Relaxed crystal structures

SrRh2Se4 (R-3m), relaxed in r2SCAN:
{"group": "R-3m", "cell": {"a": 3.825, "c": 37.496}, "sites": [["Sr", "3a", 0, 0, 0], ["Rh", "6c", 0, 0, 0.0899], ["Se", "6c", 0, 0, 0.2104], ["Se", "6c", 0, 0, 0.3889]]}

SrRh2Se4 (Pnma), relaxed in r2SCAN:
{"group": "Pnma", "cell": {"a": 11.419, "b": 3.862, "c": 13.385}, "sites": [["Sr", "4c", 0.7691, 0.25, 0.6707], ["Rh", "4c", 0.4114, 0.25, 0.0926], ["Rh", "4c", 0.4478, 0.25, 0.613], ["Se", "4c", 0.1922, 0.25, 0.1507], ["Se", "4c", 0.1122, 0.25, 0.476], ["Se", "4c", 0.5423, 0.25, 0.7907], ["Se", "4c", 0.4195, 0.25, 0.4301]]}

SrRh2Se4 (Pmmn), relaxed in r2SCAN:
{"group": "Pmmn", "origin": 2, "cell": {"a": 7.505, "b": 13.85, "c": 6.521}, "sites": [["Sr", "2a", 0.25, 0.25, 0.5169], ["Sr", "2b", 0.75, 0.25, 0.1454], ["Rh", "4c", 0, 0, 0], ["Rh", "4e", 0.25, 0.0009, 0.5038], ["Se", "8g", -0.0014, 0.091, 0.3321], ["Se", "4e", 0.25, 0.0919, 0.8399], ["Se", "4e", 0.75, 0.0919, 0.8274]]}

SrRh2Se4 (P2/c), relaxed in r2SCAN:
{"group": "P2/c", "cell": {"a": 38.17, "b": 6.334, "c": 6.457, "beta": 96.39}, "sites": [["Sr", "4g", 0.3364, 0.2452, 0.6235], ["Sr", "4g", 0.4176, 0.2488, 0.1946], ["Sr", "2f", 0.5, 0.7491, 0.25], ["Rh", "4g", 0.0251, 0.252, 0.9827], ["Rh", "4g", 0.093, 0.2479, 0.5275], ["Rh", "4g", 0.1433, 0.246, 0.1288], ["Rh", "4g", 0.2105, 0.2508, 0.669], ["Rh", "4g", 0.2611, 0.2603, 0.1221], ["Se", "2e", 0, 0.0469, 0.25], ["Se", "4g", 0.0359, 0.3905, 0.6283], ["Se", "4g", 0.0822, 0.1096, 0.1588], ["Se", "4g", 0.1183, 0.5472, 0.3283], ["Se", "4g", 0.1539, 0.1083, 0.4955], ["Se", "4g", 0.2, 0.3865, 1.0261], ["Se", "4g", 0.2386, 0.9489, 0.8991], ["Se", "4g", 0.2694, 0.3936, 0.7764], ["Se", "4g", 0.3353, 0.2381, 0.1472], ["Se", "4g", 0.4181, 0.2521, 0.6961], ["Se", "2f", 0.5, 0.2489, 0.25]]}

SrRh2Se4 (P21/m), relaxed in r2SCAN:
{"group": "P2_1/m", "cell": {"a": 6.526, "b": 7.509, "c": 7.236, "beta": 107.5}, "sites": [["Sr", "2e", 0.6873, 0.25, 0.5066], ["Rh", "2a", 0, 0, 0], ["Rh", "2e", 0.505, 0.25, 0.0014], ["Se", "4f", 0.3935, -0.0001, 0.1823], ["Se", "2e", 0.901, 0.25, 0.1845], ["Se", "2e", 0.8877, 0.75, 0.1838]]}

SrRh2Se4 (P2/c), relaxed in r2SCAN:
{"group": "P2/c", "cell": {"a": 38.332, "b": 6.32, "c": 6.551, "beta": 94.88}, "sites": [["Sr", "4g", 0.3378, 0.2463, 0.6924], ["Sr", "4g", 0.4183, 0.2483, 0.2107], ["Sr", "2f", 0.5, 0.7489, 0.25], ["Rh", "4g", 0.0239, 0.2506, 0.053], ["Rh", "4g", 0.0956, 0.7506, 0.9634], ["Rh", "4g", 0.1435, 0.7529, 0.5695], ["Rh", "4g", 0.2144, 0.2521, 0.4826], ["Rh", "4g", 0.2634, 0.2589, 0.0967], ["Se", "2e", 0, 0.9498, 0.25], ["Se", "4g", 0.0359, 0.3999, 0.4065], ["Se", "4g", 0.0835, 0.8995, 0.6104], ["Se", "4g", 0.1198, 0.4495, 0.7667], ["Se", "4g", 0.1552, 0.9004, 0.9245], ["Se", "4g", 0.2033, 0.3956, 0.1295], ["Se", "4g", 0.2408, 0.9473, 0.2897], ["Se", "4g", 0.273, 0.3952, 0.4501], ["Se", "4g", 0.3368, 0.2357, 0.1597], ["Se", "4g", 0.4188, 0.2526, 0.7093], ["Se", "2f", 0.5, 0.2486, 0.25]]}

SrRh2Se4 (P2/c), relaxed in r2SCAN:
{"group": "P2/c", "cell": {"a": 8.066, "b": 6.331, "c": 6.502, "beta": 106.35}, "sites": [["Sr", "2f", 0.5, 0.7717, 0.25], ["Rh", "4g", 0.1236, 0.2588, 0.0909], ["Se", "4g", 0.1666, 0.3907, 0.4572], ["Se", "2e", 0, 0.9455, 0.25], ["Se", "2f", 0.5, 0.2484, 0.25]]}

SrRh2Se4 (P-6), relaxed in r2SCAN:
{"group": "P-6", "cell": {"a": 11.436, "c": 3.915}, "sites": [["Sr", "1a", 0, 0, 0], ["Sr", "1c", "1/3", "2/3", 0], ["Sr", "1f", "2/3", "1/3", 0.5], ["Rh", "3j", 0.0187, 0.3563, 0], ["Rh", "3k", 0.3695, 0.3527, 0.5], ["Se", "3j", 0.0924, 0.7902, 0], ["Se", "3j", 0.5254, 0.4079, 0], ["Se", "3k", 0.1155, 0.5111, 0.5], ["Se", "3k", 0.2766, 0.0909, 0.5]]}

CaRh2Se4 (Pnma), relaxed in r2SCAN:
{"group": "Pnma", "cell": {"a": 11.246, "b": 3.813, "c": 13.185}, "sites": [["Ca", "4c", 0.7739, 0.25, 0.6724], ["Rh", "4c", 0.4068, 0.25, 0.0915], ["Rh", "4c", 0.4502, 0.25, 0.6159], ["Se", "4c", 0.1907, 0.25, 0.157], ["Se", "4c", 0.1137, 0.25, 0.4697], ["Se", "4c", 0.552, 0.25, 0.7898], ["Se", "4c", 0.4135, 0.25, 0.4308]]}

SrRh2Se4 (Pnma), relaxed in r2SCAN+rVV10:
{"group": "Pnma", "cell": {"a": 11.347, "b": 3.85, "c": 13.315}, "sites": [["Sr", "4c", 0.769, 0.25, 0.6702], ["Rh", "4c", 0.411, 0.25, 0.0928], ["Rh", "4c", 0.4477, 0.25, 0.6133], ["Se", "4c", 0.1923, 0.25, 0.1512], ["Se", "4c", 0.1128, 0.25, 0.476], ["Se", "4c", 0.5422, 0.25, 0.7906], ["Se", "4c", 0.4187, 0.25, 0.4299]]}

SrRh2Se4 (Pca21), relaxed in r2SCAN:
{"group": "Pca2_1", "cell": {"a": 6.335, "b": 30.314, "c": 6.467}, "sites": [["Sr", "4a", 0.0015, 0.0518, 0], ["Sr", "4a", 0.0045, 0.1532, 0.4824], ["Rh", "4a", 0.0022, 0.4575, 0.5463], ["Rh", "4a", 0.0007, 0.6895, 0.1106], ["Rh", "4a", 0.004, 0.3947, 0.1146], ["Rh", "4a", 0.0103, 0.7526, 0.5306], ["Se", "4a", 0.0025, 0.9491, 0.0013], ["Se", "4a", 0.0122, 0.1547, 0.0074], ["Se", "4a", 0.1366, 0.6762, 0.4744], ["Se", "4a", 0.1405, 0.4711, 0.185], ["Se", "4a", 0.1418, 0.3813, 0.474], ["Se", "4a", 0.1438, 0.7631, 0.1797], ["Se", "4a", 0.1989, 0.2754, 0.3223], ["Se", "4a", 0.2027, 0.5741, 0.3305]]}
